Relaxed structures: P42/mnm IrO2(101) on R-3c LaAlO3(10-11)

2 cells of IrO2(101) on 2 of LaAlO3(10-11), with [10-1] along [1-210]; the film is strained by +3.4% and −2.3% in the plane and −0.4% along its normal. The learned potential PET-MAD placed the film on the substrate, for up to three pairs of terminations. DFT then relaxed up to 6 Å on each side of the interface, with the rest of the substrate held and the rest of the film rigid, and the same atoms of each slab alone.

The interface (18 Al, 20 Ir, 18 La and 94 O atoms), relaxed in r2SCAN+rVV10:
150
Lattice="-2.6799 4.6299 0 -7.9989 -4.6299 0 0 0 46.08" pbc="T T F"
O -4.789 -2.456 6.618
La -5.359 2.953 6.852
O -4.066 1.019 6.959
O -1.353 0.257 7.112
Al -2.611 1.28 7.991
Al -5.303 -3.054 8.122
O -8.142 -0.026 8.824
O -6.57 -2.244 9.049
La -0.034 -0.005 9
O -1.362 2.174 9.005
O -2.909 -0.06 9.148
La -5.304 -0.007 9.089
O -6.543 2.113 9.067
O -3.908 2.468 9.061
Al -8.044 -1.533 9.974
Al -5.334 3.061 10.166
O -9.399 -0.793 11.114
O -7.96 -3.048 11.241
O -4.108 -0.907 11.181
O -1.423 -0.66 11.246
O -6.765 -0.633 11.153
La -2.653 1.562 11.191
La -8.059 1.513 11.255
O -5.233 1.535 11.263
Al -5.338 -0.035 12.292
Al -2.69 4.606 12.281
O -5.355 -1.641 13.259
O -2.695 2.989 13.259
La -8.024 -1.554 13.382
La -2.685 -1.554 13.382
O -9.289 0.631 13.382
O -3.95 0.631 13.382
O -6.619 0.718 13.505
O -1.28 0.718 13.505
Al -5.35 -3.096 14.473
Al -2.69 1.534 14.473
O -6.76 -2.28 15.442
O -4.1 2.349 15.442
O -4.09 -2.194 15.565
La -5.355 -0.009 15.565
La -0.015 -0.009 15.565
O -1.431 2.436 15.565
O -8.024 0.078 15.688
O -2.685 0.078 15.688
Al -8.019 -1.551 16.657
Al -2.68 -1.551 16.657
O -8.014 -3.18 17.625
O -5.355 1.449 17.625
La -5.345 -3.094 17.748
O -6.609 -0.909 17.748
La -2.685 1.536 17.748
O -3.95 3.721 17.748
O -9.279 -0.822 17.871
O -3.939 -0.822 17.871
Al -5.35 -0.006 18.84
Al -0.01 -0.006 18.84
O -6.76 0.81 19.809
O -1.42 0.81 19.809
O -6.75 -3.733 19.932
La -8.014 -1.548 19.932
La -2.675 -1.548 19.932
O -4.09 0.897 19.932
O -5.345 -1.461 20.054
O -2.685 3.169 20.054
Al -5.361 -3.081 21.023
Al -2.67 1.537 21.053
O -2.698 -0.111 21.982
O -8.097 -0.041 22.046
La -5.321 0.031 22.037
O -9.239 -2.477 22.09
La -2.718 4.596 22.146
O -6.571 -2.245 22.209
O -6.617 2.151 22.16
O -3.954 2.273 22.26
Al -8.051 -1.56 23.189
Al -2.673 -1.518 23.282
O -4.144 -0.735 24.108
La -5.327 -3.044 24.211
O -9.491 -0.914 24.211
O -7.766 -3.069 24.311
O -6.822 -0.571 24.3
O -1.408 -0.622 24.292
O -5.347 1.625 24.516
La -2.811 1.643 24.523
Al -5.355 -0.004 25.163
Al -0.221 0.148 25.369
O -1.399 1.235 26.303
La -7.958 -1.537 26.413
O -5.323 -0.829 26.613
O -9.829 -0.204 26.658
O -3.539 2.06 27.526
O -2.618 -0.526 27.665
O -6.58 -2.676 27.86
O -7.38 0.112 27.894
Ir -1.992 1.139 28.329
Ir -5.166 2.443 28.466
Ir -5.863 -1.027 28.554
Ir -9.245 0.162 28.566
O -9.166 -1.758 29.166
O -0.406 0.264 29.192
O -5.12 0.622 29.246
O -4.292 -2.003 29.28
O -2.524 0.693 30.22
O -6.493 -1.601 30.34
O -4.4 2.657 30.27
O -8.443 0.361 30.35
Ir -8.325 -1.495 31.026
Ir -0.988 -0.311 30.997
Ir -4.3 0.833 31.025
Ir -4.96 -2.633 31.058
O -8.247 -3.32 31.796
O -4.226 -0.988 31.81
O -6.087 1.02 31.815
O -2.119 3.321 31.788
O -7.463 -1.244 32.812
O -3.431 1.068 32.806
O -8.289 1.363 32.824
O -4.291 3.676 32.8
Ir -7.393 -3.072 33.585
Ir -3.394 -0.757 33.585
Ir -6.733 0.402 33.585
Ir -2.734 2.717 33.585
O -5.161 -0.497 34.392
O -10.074 -0.258 34.392
O -1.161 1.817 34.392
O -6.075 2.057 34.392
O -6.536 -2.827 35.369
O -2.536 -0.512 35.369
O -7.374 -0.22 35.37
O -3.374 2.095 35.37
Ir -5.83 -1.194 36.165
Ir -9.141 -0.023 36.164
Ir -1.83 1.12 36.165
Ir -5.142 2.292 36.164
O -4.271 -2.182 36.903
O -9.055 -1.868 36.902
O -0.271 0.133 36.903
O -5.056 0.447 36.902
O -6.437 -1.855 37.954
O -8.267 0.174 37.955
O -2.437 0.46 37.954
O -4.267 2.489 37.955
Ir -8.287 -1.751 38.693
Ir -4.288 0.564 38.693
Ir -7.433 1.833 38.691
Ir -3.433 4.148 38.691
O -8.165 -3.467 39.465
O -4.165 -1.152 39.465
O -6.009 0.872 39.47
O -2.009 3.187 39.47

The slab of R-3c LaAlO3(10-11) alone (18 Al, 18 La and 54 O atoms), relaxed in r2SCAN+rVV10:
90
Lattice="-2.6799 4.6299 0 -7.9989 -4.6299 0 0 0 33.6" pbc="T T F"
O -4.789 -2.456 6.773
La -5.359 2.953 7.006
O -4.066 1.019 7.114
O -1.353 0.257 7.267
Al -2.611 1.28 8.146
Al -5.303 -3.054 8.277
O -8.142 -0.026 8.978
O -6.57 -2.244 9.203
La -5.304 -0.007 9.244
La -0.034 -0.005 9.155
O -6.543 2.113 9.222
O -1.362 2.174 9.159
O -3.908 2.468 9.216
O -2.909 -0.06 9.303
Al -8.044 -1.533 10.128
Al -5.334 3.061 10.321
O -4.108 -0.907 11.335
O -9.399 -0.793 11.268
O -6.765 -0.633 11.308
La -2.653 1.562 11.346
O -7.96 -3.048 11.395
O -1.423 -0.66 11.4
La -8.059 1.513 11.41
O -5.233 1.535 11.418
Al -5.338 -0.035 12.447
Al -2.69 4.606 12.436
O -5.355 -1.641 13.414
O -2.695 2.989 13.414
La -8.024 -1.554 13.536
La -2.685 -1.554 13.536
O -9.289 0.631 13.536
O -3.95 0.631 13.536
O -6.619 0.718 13.659
O -1.28 0.718 13.659
Al -5.35 -3.096 14.628
Al -2.69 1.534 14.628
O -6.76 -2.28 15.597
O -4.1 2.349 15.597
O -4.09 -2.194 15.72
La -5.355 -0.009 15.72
La -0.015 -0.009 15.72
O -1.431 2.436 15.72
O -8.024 0.078 15.842
O -2.685 0.078 15.842
Al -8.019 -1.551 16.811
Al -2.68 -1.551 16.811
O -8.014 -3.18 17.78
O -5.355 1.449 17.78
La -5.345 -3.094 17.903
O -6.609 -0.909 17.903
La -2.685 1.536 17.903
O -3.95 3.721 17.903
O -9.279 -0.822 18.026
O -3.939 -0.822 18.026
Al -5.35 -0.006 18.994
Al -0.01 -0.006 18.994
O -6.76 0.81 19.963
O -1.42 0.81 19.963
O -6.75 -3.733 20.086
La -8.014 -1.548 20.086
La -2.675 -1.548 20.086
O -4.09 0.897 20.086
O -5.345 -1.461 20.209
O -2.685 3.169 20.209
Al -5.362 -3.07 21.189
Al -2.687 1.546 21.191
O -2.73 -0.071 22.217
O -8.162 -0.022 22.201
La -5.327 0.013 22.22
O -1.271 2.175 22.237
O -6.58 -2.189 22.312
O -6.602 2.142 22.328
La -2.721 4.599 22.28
O -3.969 2.305 22.379
Al -8.045 -1.529 23.318
Al -5.331 3.057 23.493
O -7.78 -3.035 24.339
La -5.389 -3.069 24.442
O -9.489 -0.952 24.424
O -4.129 -0.841 24.393
O -6.85 -0.543 24.397
O -1.342 -0.638 24.464
La -2.67 1.53 24.486
O -5.241 1.561 24.694
Al -5.4 -0.064 25.343
Al -8.066 -4.393 25.476
O -1.319 1.252 26.375
O -9.29 0.508 26.512
La -8.023 -1.464 26.68
O -5.849 -0.843 26.785

The strained slab of P42/mnm IrO2(101) alone (20 Ir and 40 O atoms), relaxed in r2SCAN+rVV10:
60
Lattice="-2.6799 4.6299 0 -7.9989 -4.6299 0 0 0 25.6" pbc="T T F"
O -6.596 -2.672 6.968
O -2.597 -0.357 6.969
O -7.464 -0.084 6.97
O -3.464 2.231 6.97
Ir -6.022 -1.016 7.712
Ir -9.186 0.244 7.712
Ir -2.022 1.299 7.712
Ir -5.187 2.559 7.712
O -4.348 -1.949 8.435
O -9.211 -1.673 8.436
O -0.348 0.366 8.435
O -5.211 0.642 8.436
O -6.511 -1.648 9.503
O -8.395 0.353 9.503
O -2.511 0.667 9.503
O -4.395 2.668 9.503
Ir -4.953 -2.619 10.227
Ir -8.327 -1.482 10.228
Ir -0.954 -0.304 10.227
Ir -4.328 0.833 10.228
O -8.245 -3.301 11.021
O -4.246 -0.986 11.021
O -6.097 1.034 11.021
O -2.097 3.349 11.021
O -7.437 -1.239 12.014
O -3.438 1.076 12.014
O -8.287 1.36 12.014
O -4.287 3.675 12.014
Ir -7.389 -3.065 12.794
Ir -3.389 -0.75 12.794
Ir -6.729 0.409 12.795
Ir -2.729 2.724 12.795
O -5.157 -0.49 13.602
O -10.07 -0.25 13.601
O -1.157 1.824 13.602
O -6.07 2.065 13.601
O -6.532 -2.82 14.579
O -2.532 -0.505 14.579
O -7.37 -0.212 14.579
O -3.37 2.102 14.579
Ir -5.825 -1.187 15.375
Ir -9.137 -0.016 15.374
Ir -1.826 1.127 15.375
Ir -5.138 2.299 15.374
O -4.267 -2.175 16.112
O -9.051 -1.861 16.112
O -0.267 0.14 16.112
O -5.051 0.454 16.112
O -6.433 -1.848 17.163
O -8.262 0.181 17.164
O -2.433 0.467 17.163
O -4.263 2.496 17.164
Ir -8.283 -1.744 17.902
Ir -4.284 0.571 17.902
Ir -7.428 1.84 17.901
Ir -3.429 4.155 17.901
O -8.161 -3.46 18.675
O -4.161 -1.145 18.675
O -6.004 0.879 18.679
O -2.005 3.194 18.679

The interface (18 Al, 20 Ir, 18 La and 94 O atoms), relaxed in r2SCAN+rVV10:
150
Lattice="-2.6799 4.6299 0 -7.9989 -4.6299 0 0 0 46.08" pbc="T T F"
O -4.753 -2.666 6.705
La -2.863 -1.477 6.969
O -4.018 0.647 7.169
O -3.156 3.271 7.304
Al -2.894 1.679 8.175
Al -7.982 1.533 8.253
O -2.518 -0.115 9.043
O -7.948 -0.041 9.013
O -1.377 2.182 9.113
La -2.737 4.594 9.131
O -6.639 -2.395 9.165
La -5.338 0.006 9.208
O -6.629 2.299 9.169
O -4.038 2.103 9.493
Al -8.045 -1.563 10.108
Al -2.682 -1.536 10.306
O -9.414 -0.734 11.2
O -4.087 -0.658 11.21
O -6.748 -0.712 11.311
O -8.031 -3.025 11.422
O -1.42 -0.69 11.394
La -8.067 1.508 11.388
La -2.639 1.53 11.376
O -5.5 1.631 11.51
Al -5.37 -0.004 12.432
Al -2.696 4.61 12.421
O -5.355 -1.641 13.402
O -2.695 2.989 13.402
La -8.024 -1.554 13.524
La -2.685 -1.554 13.524
O -9.289 0.631 13.524
O -3.95 0.631 13.524
O -6.619 0.718 13.647
O -1.28 0.718 13.647
Al -5.35 -3.096 14.616
Al -2.69 1.534 14.616
O -6.76 -2.28 15.585
O -4.1 2.349 15.585
O -4.09 -2.194 15.707
La -5.355 -0.009 15.707
La -0.015 -0.009 15.707
O -1.431 2.436 15.707
O -8.024 0.078 15.83
O -2.685 0.078 15.83
Al -8.019 -1.551 16.799
Al -2.68 -1.551 16.799
O -8.014 -3.18 17.768
O -5.355 1.449 17.768
La -5.345 -3.094 17.891
O -6.609 -0.909 17.891
La -2.685 1.536 17.891
O -3.95 3.721 17.891
O -9.279 -0.822 18.014
O -3.939 -0.822 18.014
Al -5.35 -0.006 18.982
Al -0.01 -0.006 18.982
O -6.76 0.81 19.951
O -1.42 0.81 19.951
O -6.75 -3.733 20.074
La -8.014 -1.548 20.074
La -2.675 -1.548 20.074
O -4.09 0.897 20.074
O -5.345 -1.461 20.197
O -2.685 3.169 20.197
Al -8.017 1.536 21.179
Al -2.693 1.56 21.162
O -7.882 -0.087 22.166
O -2.68 -0.044 22.191
La -0.03 0.01 22.245
O -1.329 2.29 22.226
O -6.665 -2.479 22.343
La -5.311 -0.005 22.263
O -6.657 2.279 22.309
O -3.988 2.28 22.345
Al -7.989 -1.585 23.298
Al -5.324 3.093 23.457
O -9.282 -0.592 24.321
O -6.539 -0.949 24.407
O -1.297 -0.679 24.39
La -2.745 1.552 24.398
O -8.281 -3.049 24.476
O -3.974 -0.716 24.518
O -5.308 1.499 24.475
La -7.903 1.566 24.47
Al -10.633 -0.012 25.43
Al -5.318 0.013 25.505
O -6.757 -3.456 26.398
La -8.105 -1.454 26.404
O -6.819 0.452 26.411
O -2.674 2.965 26.407
O -4.722 -0.421 27.299
O -5.57 2.124 27.651
O -0.909 1.423 27.823
O -9.37 -0.455 28.13
Ir -6.272 0.489 28.319
Ir -3.039 -0.826 28.382
Ir -7.035 -3.263 28.484
Ir -2.38 2.639 28.483
O -7.079 -1.273 29.069
O -3.209 1.002 29.113
O -7.841 1.394 29.133
O -3.943 3.644 29.222
O -3.875 -1.016 30.174
O -5.733 0.937 30.202
O -7.758 -3.367 30.308
O -1.805 3.071 30.345
Ir -3.955 0.798 30.949
Ir -7.261 1.955 30.937
Ir -7.924 -1.515 30.95
Ir -3.283 4.249 30.999
O -6.123 -1.663 31.709
O -8.017 0.326 31.72
O -2.153 0.623 31.731
O -4.043 2.618 31.739
O -3.957 -2.043 32.736
O -4.795 0.563 32.745
O -7.962 -4.376 32.766
O -8.771 -1.754 32.75
Ir -5.515 -1.082 33.516
Ir -8.853 0.075 33.517
Ir -1.516 1.233 33.516
Ir -4.853 2.39 33.517
O -6.17 -2.743 34.324
O -2.171 -0.428 34.324
O -7.09 -0.178 34.323
O -3.09 2.137 34.323
O -8.875 -2.775 35.301
O -4.875 -0.46 35.301
O -9.711 -0.171 35.301
O -5.712 2.144 35.301
Ir -7.108 -2.976 36.096
Ir -3.108 -0.661 36.096
Ir -6.422 0.514 36.095
Ir -2.422 2.829 36.095
O -7.187 -1.133 36.834
O -3.188 1.182 36.834
O -7.979 1.508 36.833
O -3.979 3.822 36.833
O -7.983 -3.173 37.885
O -9.814 -1.141 37.886
O -3.984 -0.858 37.885
O -5.815 1.174 37.886
Ir -4.815 -2.515 38.624
Ir -7.961 -1.244 38.622
Ir -0.815 -0.2 38.624
Ir -3.962 1.071 38.622
O -6.242 -1.554 39.397
O -8.085 0.469 39.401
O -2.242 0.761 39.397
O -4.085 2.784 39.401

The slab of R-3c LaAlO3(10-11) alone (18 Al, 18 La and 54 O atoms), relaxed in r2SCAN+rVV10:
90
Lattice="-2.6799 4.6299 0 -7.9989 -4.6299 0 0 0 33.6" pbc="T T F"
O -4.753 -2.666 6.705
La -2.863 -1.477 6.969
O -4.018 0.647 7.169
O -3.156 3.271 7.304
Al -2.894 1.679 8.175
Al -7.982 1.533 8.253
O -2.518 -0.115 9.043
O -7.948 -0.041 9.013
O -1.377 2.182 9.113
La -2.737 4.594 9.131
O -6.639 -2.395 9.165
La -5.338 0.006 9.208
O -6.629 2.299 9.17
O -4.038 2.103 9.493
Al -8.045 -1.563 10.108
Al -2.682 -1.536 10.306
O -9.414 -0.734 11.2
O -4.087 -0.658 11.21
O -6.748 -0.712 11.311
O -8.031 -3.025 11.422
O -1.42 -0.69 11.394
La -8.067 1.508 11.388
La -2.639 1.53 11.376
O -5.5 1.631 11.51
Al -5.37 -0.004 12.432
Al -2.696 4.61 12.421
O -5.355 -1.641 13.402
O -2.695 2.989 13.402
La -8.024 -1.554 13.524
La -2.685 -1.554 13.524
O -9.289 0.631 13.524
O -3.95 0.631 13.524
O -6.619 0.718 13.647
O -1.28 0.718 13.647
Al -5.35 -3.096 14.616
Al -2.69 1.534 14.616
O -6.76 -2.28 15.585
O -4.1 2.349 15.585
O -4.09 -2.194 15.708
La -5.355 -0.009 15.708
La -0.015 -0.009 15.708
O -1.431 2.436 15.708
O -8.024 0.078 15.831
O -2.685 0.078 15.831
Al -8.019 -1.551 16.799
Al -2.68 -1.551 16.799
O -8.014 -3.18 17.768
O -5.355 1.449 17.768
La -5.345 -3.094 17.891
O -6.609 -0.909 17.891
La -2.685 1.536 17.891
O -3.95 3.721 17.891
O -9.279 -0.822 18.014
O -3.939 -0.822 18.014
Al -5.35 -0.006 18.983
Al -0.01 -0.006 18.983
O -6.76 0.81 19.951
O -1.42 0.81 19.951
O -6.75 -3.733 20.074
La -8.014 -1.548 20.074
La -2.675 -1.548 20.074
O -4.09 0.897 20.074
O -5.345 -1.461 20.197
O -2.685 3.169 20.197
Al -8.006 1.526 21.175
Al -2.683 1.542 21.183
O -7.876 -0.125 22.076
O -2.67 -0.088 22.174
La -5.317 0.016 22.226
La -0.053 -0.005 22.222
O -1.276 2.203 22.223
O -6.626 2.231 22.298
O -6.607 -2.463 22.413
O -3.958 2.255 22.414
Al -8.013 -1.566 23.307
Al -5.331 3.091 23.493
O -9.341 -0.567 24.102
La -5.356 -3.096 24.433
O -6.744 -0.751 24.42
O -4.06 -0.701 24.447
O -1.32 -0.638 24.48
La -2.643 1.567 24.482
O -8.171 -2.975 24.604
O -5.418 1.58 24.608
Al -10.476 -0.128 25.422
Al -5.406 0 25.355
O -2.227 2.914 26.297
O -6.62 -3.774 26.426
La -7.864 -1.606 26.695
O -5.973 -0.438 26.895
